Relaxed structures from a DFT study of these cases:
- a Si dangling bond (backed by two O and one Si) with added F near the interface of SiO2 on Si(111)
- a Si dangling bond (backed by two O and one Si) near the interface of SiO2 on Si(111)

They can include metastable forms and reference structures, such as a clean host or a free molecule. Learned potentials proposed many of the starting structures, and made any amorphous part.

A periodic cell (FH6O85Si182, charge -1), relaxed in HSE06:
274
Lattice="11.5491 0 0 0 13.3358 0 -0.2515 0.7446 30.4363" pbc="T T T"
Si 9.542 3.62 0.564
Si 7.607 0.205 0.657
Si 11.441 0.281 0.701
Si 0.024 6.902 0.737
Si 3.752 6.935 0.735
Si 1.851 10.283 0.724
Si 5.601 10.336 0.691
Si 9.584 10.259 0.675
Si 3.777 0.394 0.797
Si 1.954 3.456 0.754
Si 5.673 3.599 0.834
Si 7.616 6.856 0.855
Si 7.646 2.461 1.404
Si 11.457 2.504 1.446
Si 7.584 9.172 1.354
Si 1.895 5.724 1.487
Si 9.607 5.803 1.494
Si 11.493 9.141 1.489
Si 3.748 9.156 1.52
Si 1.848 12.522 1.452
Si 5.669 12.523 1.513
Si 9.539 12.47 1.476
Si 5.655 5.821 1.582
Si 3.817 2.503 1.767
Si 7.647 2.467 3.789
Si 11.466 2.489 3.821
Si 1.872 5.78 3.848
Si 11.482 9.142 3.837
Si 7.608 9.16 3.752
Si 1.846 12.499 3.823
Si 9.545 12.478 3.831
Si 5.679 5.827 3.91
Si 9.583 5.802 3.851
Si 3.773 9.151 3.863
Si 5.688 12.498 3.866
Si 3.789 2.49 4.054
Si 9.553 1.36 4.619
Si 7.628 4.691 4.591
Si 11.496 4.69 4.643
Si 1.852 8.019 4.62
Si 5.705 8.062 4.641
Si 9.532 8.055 4.582
Si 3.758 11.38 4.639
Si 7.617 11.362 4.607
Si 11.474 11.371 4.613
Si 1.821 1.364 4.667
Si 5.741 1.366 4.679
Si 3.775 4.724 4.732
Si 7.621 4.691 6.942
Si 9.543 8.069 6.944
Si 1.834 1.357 7.024
Si 5.724 1.358 7.023
Si 9.552 1.375 6.98
Si -0.048 4.689 6.983
Si 1.84 8.013 6.974
Si 5.732 8.037 6.997
Si 3.768 11.373 7
Si 7.619 11.363 6.971
Si 11.48 11.375 6.973
Si 3.779 4.719 7.059
Si 1.84 10.237 7.746
Si 7.642 0.238 7.769
Si 11.454 0.245 7.784
Si 3.777 0.257 7.785
Si 1.854 3.586 7.783
Si 5.716 3.591 7.757
Si 9.549 3.603 7.76
Si 7.656 6.911 7.784
Si 11.452 6.922 7.767
Si 3.783 6.954 7.768
Si 5.696 10.258 7.766
Si 9.552 10.273 7.755
F 9.53 5.846 8.571
Si 1.845 3.596 10.134
Si 5.741 3.599 10.106
Si 9.553 3.568 10.12
Si -0.036 6.948 10.14
Si 3.782 6.926 10.117
Si 1.837 10.245 10.103
Si 5.699 10.272 10.126
Si 9.556 10.254 10.128
Si 7.629 13.567 10.121
Si 11.456 13.571 10.144
Si 3.778 0.273 10.152
Si 7.596 6.949 10.162
Si 9.563 5.828 10.839
Si 7.646 2.447 10.894
Si -0.087 2.465 10.896
Si 3.801 2.524 10.885
Si 1.871 5.82 10.921
Si 5.684 5.81 10.922
Si 3.766 9.149 10.875
Si 7.62 9.171 10.927
Si 1.844 12.457 10.881
Si 5.701 12.482 10.93
Si -0.076 9.148 10.954
Si 9.528 12.465 10.956
Si -0.075 2.483 13.235
Si 3.819 2.54 13.234
Si 7.66 2.459 13.238
Si 9.586 5.831 13.203
Si 3.763 9.149 13.214
Si 1.832 12.441 13.227
Si 1.881 5.807 13.279
Si 5.688 5.787 13.277
Si -0.101 9.133 13.328
Si 7.643 9.168 13.284
Si 5.706 12.485 13.296
Si 9.505 12.482 13.33
Si 1.89 1.367 13.844
Si 7.674 4.697 13.932
Si 5.696 8.039 13.944
Si 5.715 1.4 14.024
Si -0.062 4.704 14.022
Si 1.866 8.03 14.048
Si 3.768 11.353 14.02
Si 9.573 1.383 14.109
Si 9.512 8 14.13
Si 11.43 11.37 14.07
Si 3.77 4.723 14.191
Si 7.589 11.354 14.185
Si 1.934 1.344 16.127
Si 7.691 4.654 16.245
Si 5.69 8.039 16.259
Si 5.714 1.409 16.366
Si -0.018 4.708 16.367
Si 1.88 8.034 16.4
Si 3.736 11.34 16.365
Si 11.373 11.364 16.426
Si 9.606 1.406 16.499
Si 9.472 7.948 16.524
Si 3.772 4.731 16.63
Si 7.543 11.332 16.602
Si 3.8 13.577 17.031
Si 1.763 10.271 17.091
Si 0.07 13.624 17.061
Si 1.815 3.451 17.153
Si 5.8 3.64 17.159
Si 9.615 3.677 17.23
Si 7.446 6.786 17.152
Si -0.043 6.925 17.164
Si 7.611 13.641 17.166
Si 3.851 7.05 17.304
Si 5.554 10.152 17.269
Si 9.484 10.167 17.305
H 3.751 13.603 18.51
O 0.54 0.46 18.645
O 1.529 2.996 18.734
O 6.91 6.465 18.706
O 1.652 10.302 18.725
O 7.437 0.523 18.794
O 6.136 3.873 18.769
O 9.729 3.906 18.873
O 4.135 7.445 18.909
O 5.246 9.849 18.887
O 9.538 9.971 18.957
Si 1.2 1.633 19.543
Si 0.172 6.819 19.49
Si 6.563 5.172 19.645
Si 4.541 8.728 19.849
H 1.216 5.84 19.871
O 10.266 6.266 20.044
O 0.611 8.278 20.108
Si 1.619 9.556 20.145
O 7.972 11.684 20.124
Si 9.524 4.82 20.202
Si 8.032 13.29 20.162
O 2.544 1.095 20.264
Si 8.9 10.389 20.378
O 9.545 13.793 20.354
O 7.933 4.912 20.458
O 3.146 9.193 20.523
O 0.139 1.902 20.726
O 5.317 5.374 20.674
O 5.534 8.492 21.132
O 7.989 9.243 21.052
O 1.117 10.639 21.224
Si 10.649 0.891 21.437
O 10.054 10.717 21.437
O 7.204 13.834 21.401
O 10.13 4.151 21.523
O 4.765 1.397 21.55
Si 3.168 1.466 21.695
O -0.146 12.895 21.939
Si 6.716 9.153 22.046
Si -0.115 11.284 22.018
O 2.714 2.96 22.134
Si 5.194 5.506 22.28
Si 6.03 0.883 22.394
O 1.395 6.815 22.591
O 6.311 10.612 22.614
O 10.031 1.774 22.654
O 6.641 6.084 22.681
O 3.946 6.436 22.765
O 2.649 13.777 22.844
Si 10.432 3.342 22.869
H 0.617 7.233 22.959
O 5.121 4.1 23.074
O 0.423 3.442 23.249
O 5.585 12.97 23.281
O 6.59 2 23.398
O 7.116 8.393 23.44
Si 1.986 3.388 23.521
Si 2.557 6.338 23.613
O 0.012 10.835 23.55
Si 6.043 11.563 23.884
Si 7.032 6.885 24.01
O 9.686 4.003 24.123
O 2.451 4.805 24.072
Si 5.987 3.274 24.154
Si 2.27 0.704 24.403
O 8.428 6.318 24.631
O 2.341 2.293 24.653
O 0.755 13.592 24.673
O 7.22 4.057 24.808
O 4.819 11.053 24.798
O 7.332 11.755 24.859
H 9.863 13.096 24.886
O 2.37 7.143 25.014
Si 0.721 10.58 24.963
O 2.301 10.878 24.95
Si 8.643 4.753 25.067
O 5.807 6.625 25.057
O 0.585 9.018 25.294
O 3.31 13.247 25.348
O 5.016 2.861 25.373
Si 3.547 11.664 25.582
Si 11.116 13.061 25.636
O 0.013 11.546 26.045
Si 1.469 7.934 26.096
Si 7.535 11.979 26.454
O 9.095 4.641 26.614
Si 5.733 6.274 26.642
O 7.512 13.543 26.843
Si 5.085 3.259 26.938
O 8.936 11.301 26.902
O 5.791 4.714 27.035
O 0.342 7.133 26.962
O 10.973 13.966 26.951
O 7.039 7.027 27.169
O 2.469 8.59 27.186
O 3.763 11.452 27.172
O 4.363 6.809 27.268
O 6.359 11.256 27.256
O 3.634 3.322 27.611
O 5.92 2.133 27.722
O 8.485 2.409 27.805
O 10.933 3.146 27.802
O 10.627 9.373 27.789
O 1.572 1.781 27.928
Si 9.422 3.705 27.898
Si 7.302 1.352 27.965
Si 3.758 8.087 28.025
O 4.884 9.235 28.021
Si 5.015 10.839 28.004
Si -0.024 1.658 28.051
O 9.469 7.052 28.084
Si 10.906 7.788 28.078
Si 9.309 10.272 28.091
O 8.07 9.237 28.24
Si 7.975 7.629 28.301
Si 2.689 2.638 28.715
O 9.225 4.425 29.336
O 7.311 0.738 29.452
O 11.098 1.076 29.491
O 0.002 7.617 29.537
O 3.38 7.69 29.526
O 9.469 11.095 29.463
O 5.073 11.356 29.518
O 3.509 1.577 29.632
O 1.985 3.814 29.594
O 7.292 7.229 29.686
H 1.617 10.999 29.668
H 5.26 4.355 29.79

A periodic cell (FH6O85Si182, charge -1), relaxed in HSE06:
274
Lattice="11.5491 0 0 0 13.3358 0 -0.2515 0.7446 30.4363" pbc="T T T"
Si 9.541 3.619 0.564
Si 7.605 0.202 0.653
Si 11.44 0.286 0.705
Si 0.026 6.905 0.731
Si 3.753 6.932 0.741
Si 1.836 10.283 0.724
Si 5.598 10.332 0.694
Si 9.582 10.26 0.673
Si 3.775 0.391 0.795
Si 1.955 3.455 0.755
Si 5.672 3.601 0.836
Si 7.614 6.857 0.855
Si 7.644 2.457 1.398
Si 7.587 9.173 1.353
Si 11.456 2.509 1.452
Si 1.891 5.723 1.488
Si 9.611 5.807 1.48
Si 11.482 9.138 1.498
Si 3.735 9.157 1.513
Si 1.844 12.522 1.453
Si 5.668 12.52 1.509
Si 9.538 12.473 1.477
Si 5.658 5.82 1.595
Si 3.817 2.5 1.765
Si 7.643 2.461 3.781
Si 11.469 2.498 3.829
Si 9.59 5.811 3.834
Si 11.46 9.136 3.847
Si 7.622 9.161 3.75
Si 1.841 12.499 3.825
Si 9.546 12.48 3.834
Si 1.87 5.779 3.851
Si 5.687 5.826 3.926
Si 3.755 9.154 3.855
Si 5.687 12.494 3.862
Si 3.792 2.487 4.052
Si 9.554 1.367 4.616
Si 7.655 4.685 4.573
Si 1.835 8.018 4.619
Si 9.524 8.04 4.627
Si 5.702 8.081 4.607
Si 3.754 11.381 4.637
Si 7.618 11.363 4.607
Si 11.47 11.367 4.616
Si 1.821 1.365 4.668
Si 5.74 1.358 4.68
Si 3.772 4.721 4.728
Si 11.487 4.7 4.653
Si 7.685 4.66 6.915
Si 5.687 8.118 6.946
Si 5.718 1.348 7.023
Si 1.824 1.363 7.024
Si 9.56 1.359 6.98
Si -0.056 4.713 7.002
Si 3.783 4.713 7.05
Si 1.824 8.015 6.974
Si 9.44 7.985 7.005
Si 3.749 11.382 6.999
Si 7.641 11.367 6.972
Si 11.46 11.358 6.976
Si 9.578 3.58 7.744
Si 11.429 6.949 7.748
Si 1.825 10.236 7.746
Si 7.643 0.24 7.77
Si 11.455 0.231 7.788
Si 3.766 0.26 7.784
Si 1.852 3.595 7.782
Si 5.744 3.58 7.752
Si 7.462 6.839 7.835
Si 3.77 6.963 7.763
Si 9.545 10.223 7.757
Si 5.696 10.306 7.763
F 5.91 5.926 8.488
Si 11.458 0.257 10.146
Si 1.865 3.601 10.132
Si 5.742 3.59 10.113
Si 9.554 3.61 10.098
Si -0.048 6.933 10.11
Si 3.789 6.94 10.126
Si 1.833 10.245 10.103
Si 5.712 10.266 10.126
Si 9.568 10.275 10.126
Si 7.641 13.576 10.122
Si 3.78 0.264 10.152
Si 7.678 6.966 10.199
Si -0.082 2.496 10.881
Si 3.811 2.511 10.892
Si 7.652 2.461 10.889
Si 1.875 5.827 10.912
Si 5.718 5.817 10.925
Si 9.594 5.833 10.909
Si -0.084 9.139 10.941
Si 3.767 9.159 10.88
Si 7.654 9.189 10.94
Si 1.84 12.46 10.882
Si 5.712 12.481 10.929
Si 9.538 12.48 10.958
Si -0.075 2.487 13.226
Si 3.82 2.543 13.238
Si 7.672 2.463 13.235
Si 9.595 5.825 13.249
Si 3.77 9.156 13.218
Si 1.835 12.443 13.228
Si 1.882 5.813 13.274
Si 5.684 5.79 13.279
Si -0.094 9.131 13.319
Si 7.643 9.178 13.293
Si 5.71 12.489 13.297
Si 9.509 12.486 13.333
Si 1.89 1.37 13.842
Si 7.665 4.697 13.939
Si 5.723 1.405 14.02
Si -0.044 4.699 14.036
Si 1.872 8.034 14.048
Si 5.699 8.04 13.951
Si 3.772 11.359 14.025
Si 9.579 1.387 14.113
Si 9.516 8.013 14.133
Si -0.115 11.369 14.066
Si 3.771 4.727 14.193
Si 7.592 11.362 14.194
Si 1.932 1.349 16.125
Si 7.7 4.658 16.251
Si 5.694 8.047 16.265
Si 5.721 1.415 16.363
Si -0.012 4.71 16.38
Si 1.885 8.038 16.401
Si 3.74 11.347 16.371
Si 11.377 11.364 16.423
Si 9.611 1.409 16.503
Si 9.477 7.95 16.528
Si 3.773 4.734 16.632
Si 7.546 11.338 16.609
Si 3.803 13.587 17.027
Si 1.768 10.274 17.093
Si 0.073 13.624 17.062
Si 1.821 3.451 17.161
Si 5.803 3.645 17.157
Si 9.62 3.678 17.238
Si 7.448 6.791 17.155
Si -0.037 6.93 17.168
Si 7.614 13.647 17.17
Si 3.854 7.054 17.306
Si 5.556 10.158 17.277
Si 9.488 10.17 17.307
H 3.754 13.624 18.507
O 0.543 0.457 18.647
O 1.535 2.99 18.739
O 6.914 6.469 18.71
O 1.653 10.302 18.727
O 7.439 0.531 18.798
O 6.14 3.877 18.768
O 9.735 3.904 18.881
O 4.136 7.449 18.912
O 5.246 9.855 18.894
O 9.542 9.97 18.958
Si 1.202 1.627 19.547
Si 0.175 6.822 19.494
Si 6.566 5.175 19.646
H 1.218 5.843 19.874
Si 4.541 8.731 19.853
O 10.267 6.268 20.046
O 0.611 8.281 20.114
Si 1.62 9.559 20.148
O 7.974 11.684 20.117
Si 9.527 4.822 20.207
Si 8.033 13.291 20.164
O 2.543 1.087 20.269
Si 8.901 10.39 20.377
O 9.546 13.793 20.357
O 7.935 4.913 20.46
O 3.147 9.196 20.528
O 0.139 1.901 20.728
O 5.319 5.375 20.675
O 5.535 8.492 21.135
O 7.989 9.245 21.052
O 1.116 10.643 21.224
Si 10.649 0.892 21.441
O 10.053 10.721 21.437
O 7.204 13.828 21.406
O 10.133 4.155 21.529
O 4.765 1.393 21.551
Si 3.169 1.461 21.699
O -0.147 12.897 21.946
Si 6.717 9.154 22.046
Si -0.116 11.286 22.021
O 2.716 2.956 22.136
Si 5.195 5.507 22.281
Si 6.03 0.881 22.396
O 1.396 6.813 22.593
O 6.31 10.614 22.613
O 10.03 1.777 22.656
O 6.642 6.086 22.681
O 3.947 6.437 22.766
O 2.65 13.774 22.849
Si 10.435 3.343 22.873
H 0.615 7.224 22.961
O 5.123 4.101 23.074
O 0.426 3.439 23.252
O 5.584 12.97 23.286
O 6.591 2 23.399
O 7.118 8.395 23.441
Si 1.989 3.386 23.523
Si 2.558 6.337 23.615
O 0.011 10.833 23.552
Si 6.042 11.561 23.886
Si 7.034 6.886 24.011
O 9.691 4.005 24.128
O 2.454 4.803 24.073
Si 5.988 3.275 24.154
Si 2.272 0.703 24.409
O 8.43 6.319 24.631
O 2.345 2.292 24.656
O 0.757 13.593 24.68
O 7.222 4.058 24.806
O 4.819 11.05 24.799
O 2.3 10.879 24.95
O 7.332 11.752 24.859
H 9.865 13.096 24.89
O 2.371 7.14 25.016
Si 0.722 10.578 24.965
Si 8.645 4.755 25.069
O 5.809 6.625 25.058
O 0.589 9.017 25.295
O 5.018 2.863 25.374
O 3.312 13.245 25.353
Si 3.548 11.661 25.584
Si 11.117 13.059 25.641
O 0.013 11.544 26.047
Si 1.469 7.93 26.099
Si 7.534 11.977 26.453
O 9.092 4.645 26.616
Si 5.737 6.274 26.643
O 7.509 13.542 26.839
Si 5.088 3.259 26.939
O 8.934 11.301 26.901
O 5.797 4.713 27.036
O 0.337 7.13 26.959
O 10.973 13.961 26.958
O 7.043 7.029 27.168
O 2.467 8.581 27.193
O 3.761 11.446 27.174
O 4.365 6.805 27.268
O 6.357 11.254 27.256
O 3.637 3.324 27.613
O 5.92 2.132 27.723
O 8.485 2.407 27.801
O 10.933 3.146 27.794
O 10.625 9.372 27.784
O 1.572 1.783 27.924
Si 9.421 3.703 27.896
Si 7.302 1.35 27.963
Si 3.76 8.081 28.029
O 4.884 9.23 28.021
Si 5.014 10.834 28.005
Si -0.024 1.66 28.052
O 9.469 7.053 28.097
Si 10.905 7.79 28.077
Si 9.309 10.273 28.091
O 8.07 9.239 28.245
Si 7.973 7.63 28.305
Si 2.689 2.638 28.715
O 9.226 4.42 29.335
O 7.314 0.732 29.448
O 11.1 1.088 29.495
O 0.012 7.627 29.532
O 3.389 7.68 29.531
O 9.475 11.099 29.461
O 5.073 11.349 29.519
O 3.506 1.573 29.629
O 1.983 3.813 29.595
O 7.281 7.231 29.686
H 1.587 11.001 29.668
H 5.258 4.364 29.792

A periodic cell (FH6O85Si182, net moment 1 μB), relaxed in HSE06:
274
Lattice="11.5491 0 0 0 13.3358 0 -0.2515 0.7446 30.4363" pbc="T T T"
Si 9.531 3.614 0.559
Si 7.596 0.202 0.654
Si 11.432 0.276 0.696
Si 0.017 6.893 0.73
Si 3.745 6.926 0.735
Si 9.576 10.249 0.668
Si 1.839 10.272 0.727
Si 5.595 10.329 0.691
Si 3.766 0.385 0.791
Si 1.944 3.448 0.751
Si 5.661 3.592 0.831
Si 7.608 6.847 0.849
Si 7.578 9.16 1.349
Si 7.635 2.46 1.403
Si 11.446 2.5 1.445
Si 1.838 12.514 1.442
Si 1.885 5.714 1.483
Si 9.6 5.796 1.485
Si 3.74 9.147 1.517
Si 11.48 9.128 1.488
Si 5.66 12.517 1.506
Si 9.529 12.461 1.46
Si 5.65 5.811 1.58
Si 3.807 2.494 1.761
Si 7.605 9.144 3.747
Si 7.635 2.463 3.789
Si 11.461 2.481 3.82
Si 1.864 5.766 3.846
Si 9.578 5.792 3.839
Si 11.469 9.126 3.836
Si 1.837 12.487 3.811
Si 9.538 12.451 3.809
Si 5.675 5.812 3.91
Si 3.764 9.142 3.861
Si 5.679 12.487 3.856
Si 3.78 2.476 4.048
Si 9.544 1.335 4.574
Si 7.633 4.691 4.6
Si 11.481 4.685 4.647
Si 1.843 8.003 4.606
Si 5.701 8.048 4.627
Si 9.524 8.031 4.587
Si 7.608 11.346 4.59
Si 3.75 11.372 4.63
Si 11.468 11.355 4.599
Si 1.813 1.35 4.656
Si 5.733 1.354 4.668
Si 3.769 4.709 4.722
Si 9.543 1.293 6.924
Si 7.616 11.332 6.948
Si 1.827 1.342 7.009
Si 5.717 1.344 7.008
Si 3.774 4.702 7.046
Si 7.624 4.695 6.963
Si 11.489 4.685 6.997
Si 1.851 8.011 6.96
Si 5.705 8.037 6.981
Si 9.538 8.037 6.957
Si 11.47 11.347 6.955
Si 3.76 11.36 6.988
Si 9.547 3.527 7.647
Si 11.464 6.924 7.747
Si 1.833 10.231 7.746
Si 3.772 0.247 7.78
Si 7.624 0.203 7.754
Si 11.458 0.214 7.775
Si 1.85 3.568 7.777
Si 5.716 3.576 7.753
Si 3.778 6.926 7.776
Si 7.628 6.923 7.766
Si 5.69 10.254 7.763
Si 9.547 10.253 7.757
Si 9.556 3.081 9.919
Si 3.778 0.281 10.143
Si 1.851 3.582 10.116
Si 5.753 3.591 10.09
Si 3.79 6.9 10.121
Si 0.016 7.009 10.099
Si 7.562 7.04 10.127
Si 1.862 10.242 10.101
Si 5.661 10.267 10.118
Si 9.559 10.255 10.123
Si -0.072 13.486 10.13
Si 7.597 13.457 10.101
F 9.453 4.657 10.658
Si 7.577 2.312 10.873
Si -0.011 2.361 10.885
Si 3.812 2.527 10.884
Si 1.866 5.798 10.919
Si 5.714 5.796 10.918
Si 3.766 9.117 10.886
Si 7.607 9.235 10.931
Si 1.88 12.436 10.887
Si 5.661 12.451 10.94
Si -0.065 9.19 10.962
Si 9.529 12.448 10.964
Si 9.572 6.374 11.084
Si -0.086 2.492 13.223
Si 7.687 2.463 13.217
Si 3.829 2.557 13.229
Si 3.769 9.163 13.222
Si 1.839 12.457 13.23
Si 1.893 5.828 13.275
Si 5.696 5.809 13.273
Si -0.085 9.152 13.34
Si 7.64 9.192 13.294
Si 5.707 12.499 13.303
Si 9.508 12.48 13.336
Si 9.598 5.942 13.364
Si 1.896 1.388 13.83
Si 7.678 4.712 13.913
Si 5.729 1.42 14.013
Si -0.041 4.719 14.013
Si 5.702 8.055 13.952
Si 3.771 11.368 14.03
Si 9.583 1.381 14.11
Si 1.878 8.045 14.057
Si -0.104 11.388 14.076
Si 3.782 4.736 14.182
Si 9.517 8.105 14.225
Si 7.587 11.371 14.198
Si 1.945 1.357 16.113
Si 7.706 4.669 16.232
Si 5.702 8.052 16.265
Si 5.731 1.422 16.355
Si -0.006 4.715 16.362
Si 1.89 8.043 16.407
Si 3.744 11.351 16.374
Si 11.384 11.377 16.431
Si 9.618 1.415 16.498
Si 3.784 4.745 16.622
Si 9.487 7.98 16.6
Si 7.551 11.342 16.614
Si 3.812 13.595 17.019
Si 1.83 3.459 17.146
Si 5.811 3.651 17.145
Si 1.771 10.281 17.098
Si 0.086 13.636 17.055
Si 9.625 3.685 17.224
Si 7.455 6.799 17.158
Si -0.025 6.927 17.175
Si 7.623 13.652 17.166
Si 3.861 7.061 17.306
Si 5.561 10.164 17.278
Si 9.498 10.2 17.344
H 3.761 13.642 18.498
O 0.563 0.473 18.632
O 1.544 3.005 18.723
O 6.91 6.464 18.701
O 1.654 10.305 18.729
O 7.45 0.538 18.788
O 6.147 3.878 18.752
O 9.734 3.914 18.862
O 4.14 7.452 18.909
O 5.247 9.854 18.889
O 9.563 10.036 18.991
Si 1.214 1.644 19.541
Si 0.186 6.81 19.504
Si 6.565 5.171 19.644
H 1.224 5.829 19.891
Si 4.543 8.733 19.855
O 10.27 6.267 20.036
O 0.617 8.275 20.103
O 7.951 11.706 20.147
Si 9.528 4.822 20.2
Si 1.618 9.558 20.15
Si 8.035 13.312 20.167
O 2.554 1.107 20.264
O 9.557 13.793 20.346
Si 8.894 10.422 20.409
O 7.937 4.911 20.451
O 3.147 9.199 20.525
O 0.141 1.915 20.711
O 5.318 5.369 20.669
O 5.538 8.492 21.131
O 7.988 9.255 21.051
O 1.099 10.634 21.224
O 7.213 0.551 21.394
Si 10.66 0.899 21.43
O 10.133 4.152 21.518
O 10.034 10.751 21.48
O 4.767 1.415 21.556
Si 3.17 1.478 21.701
O -0.124 12.909 21.93
Si 6.717 9.155 22.049
Si -0.114 11.3 22.031
O 2.707 2.969 22.136
Si 5.191 5.508 22.277
Si 6.035 0.9 22.396
O 10.038 1.777 22.645
O 1.392 6.823 22.591
O 6.307 10.612 22.615
O 6.638 6.087 22.676
O 3.943 6.44 22.756
O 2.651 13.786 22.847
Si 10.431 3.345 22.868
H 0.61 7.227 22.967
O 5.118 4.104 23.071
O 0.418 3.455 23.254
O 5.598 12.972 23.265
O 6.589 2.006 23.415
O 7.118 8.393 23.439
Si 1.982 3.398 23.526
Si 2.556 6.345 23.611
O 0.024 10.857 23.562
Si 6.045 11.569 23.882
Si 7.03 6.885 24.008
O 9.671 4.001 24.116
O 2.451 4.814 24.075
Si 5.98 3.283 24.159
Si 2.268 0.712 24.407
O 8.426 6.32 24.629
O 2.335 2.301 24.656
O 0.753 13.598 24.677
O 7.209 4.068 24.817
O 4.821 11.069 24.799
O 7.333 11.758 24.858
H 9.863 13.088 24.883
O 2.373 7.154 25.011
Si 0.726 10.587 24.976
O 2.305 10.88 24.963
Si 8.637 4.756 25.066
O 5.803 6.623 25.053
O 0.582 9.025 25.299
O 5.003 2.873 25.373
O 3.308 13.256 25.352
Si 3.55 11.674 25.587
Si 11.114 13.062 25.636
Si 1.467 7.936 26.095
O 0.017 11.553 26.058
Si 7.535 11.976 26.452
O 9.093 4.644 26.612
Si 5.729 6.275 26.638
O 7.508 13.539 26.848
Si 5.079 3.263 26.938
O 8.935 11.297 26.9
O 10.96 13.972 26.949
O 5.785 4.717 27.043
O 0.34 7.129 26.957
O 7.035 7.029 27.165
O 2.461 8.588 27.195
O 3.767 11.46 27.177
O 4.359 6.811 27.266
O 6.363 11.247 27.259
O 3.629 3.325 27.616
O 5.913 2.133 27.718
O 8.479 2.409 27.803
O 10.928 3.15 27.807
O 10.626 9.367 27.789
O 1.564 1.777 27.926
Si 9.416 3.705 27.893
Si 7.295 1.353 27.96
Si -0.033 1.66 28.047
Si 3.753 8.085 28.026
O 4.877 9.234 28.031
Si 5.016 10.837 28.003
O 9.466 7.046 28.086
Si 10.903 7.782 28.072
Si 9.308 10.267 28.086
O 8.069 9.233 28.247
Si 7.972 7.624 28.297
Si 2.681 2.634 28.711
O 9.214 4.421 29.336
O 7.301 0.746 29.452
O 11.091 1.08 29.49
O -0.002 7.609 29.535
O 3.379 7.681 29.53
O 9.469 11.088 29.461
O 5.075 11.352 29.521
O 3.499 1.573 29.631
O 1.974 3.807 29.596
O 7.287 7.22 29.683
H 1.6 10.978 29.672
H 5.249 4.351 29.788
